Relaxed structures from a DFT study of these cases, among others:
- a bilayer of MoSSe (S-Mo-Se from the bottom) in AbA BaB stacking; sites lettered from the bottom, anions in capitals
- a bilayer of MoSSe (S-Mo-Se from the bottom) in AbA CbC stacking; sites lettered from the bottom, anions in capitals
- a bilayer of MoSSe (S-Mo-Se from the bottom) midway between AbA BaB and AbA CbC stacking; sites lettered from the bottom, anions in capitals
- a bilayer of MoSSe (S-Mo-Se from the bottom) in AbA AcA stacking; sites lettered from the bottom, anions in capitals
- a bilayer of MoSSe (S-Mo-Se from the bottom) sliding from AbA BaB to AbA CbC stacking; sites lettered from the bottom, anions in capitals
- a bilayer of MoSSe (S-Mo-Se from the bottom) with its upper layer shifted 1/6 of the cell's long diagonal from AbA AcA stacking; sites lettered from the bottom, anions in capitals
- a bilayer of MoSSe (S-Mo-Se from the bottom) with its upper layer shifted 5/12 of the cell's long diagonal from AbA AcA stacking; sites lettered from the bottom, anions in capitals
- a bilayer of MoSSe (S-Mo-Se from the bottom) with its upper layer shifted 7/12 of the cell's long diagonal from AbA AcA stacking; sites lettered from the bottom, anions in capitals

They can include metastable forms, forms that only their symmetry keeps from distorting, and reference structures, such as a clean host or a free molecule. Many lattices were held, and may come from another functional.

A free-standing sheet (2 Mo, 2 S and 2 Se atoms), relaxed in r2SCAN+rVV10:
6
Lattice="2.802 -1.6178 0 2.802 1.6178 0 0 0 24" pbc="T T F"
S 0 0 6.899
Mo 1.868 0 8.424
Se 0 0 10.12
S 0 0 13.881
Mo 3.736 0 15.407
Se 0 0 17.101

A free-standing sheet (2 Mo, 2 S and 2 Se atoms), relaxed in r2SCAN+rVV10 with the layers' lateral shift held:
6
Lattice="2.802 -1.6178 0 2.802 1.6178 0 0 0 24" pbc="T T F"
S 0.003 0 7.022
Mo 1.868 0 8.548
Se 5.601 0 10.243
S 0.937 0 13.758
Mo 4.67 0 15.284
Se 0.931 0 16.978

A free-standing sheet (2 Mo, 2 S and 2 Se atoms), relaxed in r2SCAN+rVV10:
6
Lattice="2.802 -1.6178 0 2.802 1.6178 0 0 0 24" pbc="T T F"
S 0 0 7.185
Mo 1.868 0 8.711
Se 0 0 10.406
S 1.868 0 13.594
Mo 0 0 15.121
Se 1.868 0 16.815

A free-standing sheet (2 Mo, 2 S and 2 Se atoms), relaxed in r2SCAN+rVV10 with the layers' lateral shift held:
6
Lattice="2.802 -1.6178 0 2.802 1.6178 0 0 0 24" pbc="T T F"
S 5.603 0 7.157
Mo 1.868 0 8.683
Se 0.001 0 10.378
S 2.334 0 13.622
Mo 0.467 0 15.148
Se 2.337 0 16.843

A free-standing sheet (2 Mo, 2 S and 2 Se atoms), relaxed in r2SCAN+rVV10 with the layers' lateral shift held:
6
Lattice="2.802 -1.6178 0 2.802 1.6178 0 0 0 24" pbc="T T F"
S 5.603 0 7.124
Mo 1.868 0 8.65
Se 0 0 10.345
S 2.802 0 13.655
Mo 0.934 0 15.181
Se 2.803 0 16.875

A free-standing sheet (2 Mo, 2 S and 2 Se atoms), relaxed in r2SCAN+rVV10 with the layers' lateral shift held:
6
Lattice="2.802 -1.6178 0 2.802 1.6178 0 0 0 24" pbc="T T F"
S 0.001 0 7.131
Mo 1.868 0 8.657
Se 5.603 0 10.351
S 3.27 0 13.649
Mo 1.401 0 15.174
Se 3.269 0 16.869

A free-standing sheet (2 Mo, 2 S and 2 Se atoms), relaxed in r2SCAN+rVV10:
6
Lattice="2.802 -1.6178 0 2.802 1.6178 0 0 0 24" pbc="T T F"
S 0 0 7.153
Mo 1.868 0 8.679
Se 0 0 10.373
S 3.736 0 13.627
Mo 1.868 0 15.152
Se 3.736 0 16.847

A free-standing sheet (2 Mo, 2 S and 2 Se atoms), relaxed in r2SCAN+rVV10 with the layers' lateral shift held:
6
Lattice="2.802 -1.6178 0 2.802 1.6178 0 0 0 24" pbc="T T F"
S 5.602 0 7.012
Mo 1.868 0 8.538
Se 0.002 0 10.233
S 4.668 0 13.767
Mo 2.802 0 15.293
Se 4.672 0 16.987

A free-standing sheet (2 Mo, 2 S and 2 Se atoms), relaxed in rev-vdW-DF2:
6
Lattice="2.7953 -1.6139 0 2.7953 1.6139 0 0 0 24" pbc="T T F"
S 0 0 6.915
Mo 1.864 0 8.452
Se 0 0 10.167
S 0 0 13.834
Mo 3.727 0 15.372
Se 0 0 17.085

A free-standing sheet (2 Mo, 2 S and 2 Se atoms), relaxed in rev-vdW-DF2 with the layers' lateral shift held:
6
Lattice="2.7953 -1.6139 0 2.7953 1.6139 0 0 0 24" pbc="T T F"
S 0.002 0 7.03
Mo 1.864 0 8.567
Se 5.588 0 10.281
S 0.934 0 13.719
Mo 4.659 0 15.258
Se 0.929 0 16.97

A free-standing sheet (2 Mo, 2 S and 2 Se atoms), relaxed in rev-vdW-DF2:
6
Lattice="2.7953 -1.6139 0 2.7953 1.6139 0 0 0 24" pbc="T T F"
S 0 0 7.198
Mo 1.864 0 8.735
Se 0 0 10.45
S 1.864 0 13.55
Mo 0 0 15.09
Se 1.864 0 16.802

A free-standing sheet (2 Mo, 2 S and 2 Se atoms), relaxed in rev-vdW-DF2 with the layers' lateral shift held:
6
Lattice="2.7953 -1.6139 0 2.7953 1.6139 0 0 0 24" pbc="T T F"
S 5.589 0 7.168
Mo 1.864 0 8.705
Se 0.001 0 10.419
S 2.328 0 13.581
Mo 0.466 0 15.12
Se 2.331 0 16.832

A free-standing sheet (2 Mo, 2 S and 2 Se atoms), relaxed in rev-vdW-DF2 with the layers' lateral shift held:
6
Lattice="2.7953 -1.6139 0 2.7953 1.6139 0 0 0 24" pbc="T T F"
S 5.59 0 7.134
Mo 1.864 0 8.671
Se 0 0 10.385
S 2.795 0 13.615
Mo 0.931 0 15.153
Se 2.796 0 16.866

A free-standing sheet (2 Mo, 2 S and 2 Se atoms), relaxed in rev-vdW-DF2 with the layers' lateral shift held:
6
Lattice="2.7953 -1.6139 0 2.7953 1.6139 0 0 0 24" pbc="T T F"
S 0.001 0 7.142
Mo 1.864 0 8.679
Se 5.59 0 10.393
S 3.262 0 13.607
Mo 1.397 0 15.145
Se 3.261 0 16.858

A free-standing sheet (2 Mo, 2 S and 2 Se atoms), relaxed in rev-vdW-DF2:
6
Lattice="2.7953 -1.6139 0 2.7953 1.6139 0 0 0 24" pbc="T T F"
S 0 0 7.167
Mo 1.864 0 8.704
Se 0 0 10.417
S 3.727 0 13.583
Mo 1.864 0 15.12
Se 3.727 0 16.834

A free-standing sheet (2 Mo, 2 S and 2 Se atoms), relaxed in rev-vdW-DF2 with the layers' lateral shift held:
6
Lattice="2.7953 -1.6139 0 2.7953 1.6139 0 0 0 24" pbc="T T F"
S 5.589 0 7.018
Mo 1.863 0 8.555
Se 0.002 0 10.269
S 4.657 0 13.731
Mo 2.795 0 15.269
Se 4.661 0 16.982

A free-standing sheet (2 Mo, 2 S and 2 Se atoms), relaxed in optB86b-vdW:
6
Lattice="2.7932 -1.6127 0 2.7932 1.6127 0 0 0 24" pbc="T T F"
S 0 0 6.91
Mo 1.862 0 8.447
Se 0 0 10.162
S 0 0 13.838
Mo 3.724 0 15.377
Se 0 0 17.09

A free-standing sheet (2 Mo, 2 S and 2 Se atoms), relaxed in optB86b-vdW with the layers' lateral shift held:
6
Lattice="2.7932 -1.6127 0 2.7932 1.6127 0 0 0 24" pbc="T T F"
S 0.002 0 7.023
Mo 1.862 0 8.561
Se 5.584 0 10.276
S 0.934 0 13.725
Mo 4.655 0 15.264
Se 0.928 0 16.977

A free-standing sheet (2 Mo, 2 S and 2 Se atoms), relaxed in optB86b-vdW:
6
Lattice="2.7932 -1.6127 0 2.7932 1.6127 0 0 0 24" pbc="T T F"
S 0 0 7.19
Mo 1.862 0 8.728
Se 0 0 10.443
S 1.862 0 13.557
Mo 0 0 15.097
Se 1.862 0 16.81

A free-standing sheet (2 Mo, 2 S and 2 Se atoms), relaxed in optB86b-vdW with the layers' lateral shift held:
6
Lattice="2.7932 -1.6127 0 2.7932 1.6127 0 0 0 24" pbc="T T F"
S 5.585 0 7.16
Mo 1.862 0 8.698
Se 0.001 0 10.413
S 2.326 0 13.588
Mo 0.465 0 15.127
Se 2.329 0 16.84

A free-standing sheet (2 Mo, 2 S and 2 Se atoms), relaxed in optB86b-vdW with the layers' lateral shift held:
6
Lattice="2.7932 -1.6127 0 2.7932 1.6127 0 0 0 24" pbc="T T F"
S 5.586 0 7.125
Mo 1.862 0 8.663
Se 0 0 10.378
S 2.793 0 13.622
Mo 0.931 0 15.161
Se 2.794 0 16.875

A free-standing sheet (2 Mo, 2 S and 2 Se atoms), relaxed in optB86b-vdW with the layers' lateral shift held:
6
Lattice="2.7932 -1.6127 0 2.7932 1.6127 0 0 0 24" pbc="T T F"
S 0 0 7.131
Mo 1.862 0 8.669
Se 5.586 0 10.383
S 3.259 0 13.617
Mo 1.396 0 15.155
Se 3.258 0 16.869

A free-standing sheet (2 Mo, 2 S and 2 Se atoms), relaxed in optB86b-vdW:
6
Lattice="2.7932 -1.6127 0 2.7932 1.6127 0 0 0 24" pbc="T T F"
S 0 0 7.156
Mo 1.862 0 8.694
Se 0 0 10.408
S 3.724 0 13.592
Mo 1.862 0 15.13
Se 3.724 0 16.844

A free-standing sheet (2 Mo, 2 S and 2 Se atoms), relaxed in optB86b-vdW with the layers' lateral shift held:
6
Lattice="2.7932 -1.6127 0 2.7932 1.6127 0 0 0 24" pbc="T T F"
S 5.584 0 7.012
Mo 1.862 0 8.549
Se 0.002 0 10.264
S 4.653 0 13.737
Mo 2.793 0 15.275
Se 4.657 0 16.988

A free-standing sheet (2 Mo, 2 S and 2 Se atoms), relaxed in LDA:
6
Lattice="2.7553 -1.5908 0 2.7553 1.5908 0 0 0 24" pbc="T T F"
S 0 0 6.946
Mo 1.837 0 8.469
Se 0 0 10.167
S 0 0 13.834
Mo 3.674 0 15.357
Se 0 0 17.054

A free-standing sheet (2 Mo, 2 S and 2 Se atoms), relaxed in LDA with the layers' lateral shift held:
6
Lattice="2.7553 -1.5908 0 2.7553 1.5908 0 0 0 24" pbc="T T F"
S 0.002 0 7.082
Mo 1.837 0 8.605
Se 5.509 0 10.303
S 0.92 0 13.697
Mo 4.592 0 15.221
Se 0.916 0 16.918

A free-standing sheet (2 Mo, 2 S and 2 Se atoms), relaxed in LDA:
6
Lattice="2.7553 -1.5908 0 2.7553 1.5908 0 0 0 24" pbc="T T F"
S 0 0 7.286
Mo 1.837 0 8.808
Se 0 0 10.508
S 1.837 0 13.492
Mo 0 0 15.018
Se 1.837 0 16.714

A free-standing sheet (2 Mo, 2 S and 2 Se atoms), relaxed in LDA with the layers' lateral shift held:
6
Lattice="2.7553 -1.5908 0 2.7553 1.5908 0 0 0 24" pbc="T T F"
S 5.509 0 7.251
Mo 1.837 0 8.773
Se 0.001 0 10.472
S 2.294 0 13.528
Mo 0.459 0 15.053
Se 2.298 0 16.749

A free-standing sheet (2 Mo, 2 S and 2 Se atoms), relaxed in LDA with the layers' lateral shift held:
6
Lattice="2.7553 -1.5908 0 2.7553 1.5908 0 0 0 24" pbc="T T F"
S 5.51 0 7.205
Mo 1.837 0 8.727
Se 0.001 0 10.426
S 2.754 0 13.574
Mo 0.918 0 15.099
Se 2.757 0 16.795

A free-standing sheet (2 Mo, 2 S and 2 Se atoms), relaxed in LDA with the layers' lateral shift held:
6
Lattice="2.7553 -1.5908 0 2.7553 1.5908 0 0 0 24" pbc="T T F"
S 0 0 7.207
Mo 1.837 0 8.73
Se 0 0 10.428
S 3.215 0 13.572
Mo 1.377 0 15.096
Se 3.215 0 16.793

A free-standing sheet (2 Mo, 2 S and 2 Se atoms), relaxed in LDA:
6
Lattice="2.7553 -1.5908 0 2.7553 1.5908 0 0 0 24" pbc="T T F"
S 0 0 7.236
Mo 1.837 0 8.759
Se 0 0 10.457
S 3.674 0 13.543
Mo 1.837 0 15.067
Se 3.674 0 16.764

A free-standing sheet (2 Mo, 2 S and 2 Se atoms), relaxed in LDA with the layers' lateral shift held:
6
Lattice="2.7553 -1.5908 0 2.7553 1.5908 0 0 0 24" pbc="T T F"
S 5.509 0 7.06
Mo 1.837 0 8.582
Se 0.001 0 10.281
S 4.591 0 13.72
Mo 2.755 0 15.243
Se 4.593 0 16.94

A free-standing sheet (2 Mo, 2 S and 2 Se atoms), relaxed in r2SCAN+rVV10 with the layers' lateral shift held:
6
Lattice="2.802 -1.6178 0 2.802 1.6178 0 0 0 24" pbc="T T F"
S 2.802 1.615 7.079
Mo 1.868 0 8.604
Se 2.802 -1.615 10.299
S 2.802 0.402 13.701
Mo 0.934 0.405 15.227
Se 2.803 0.407 16.921
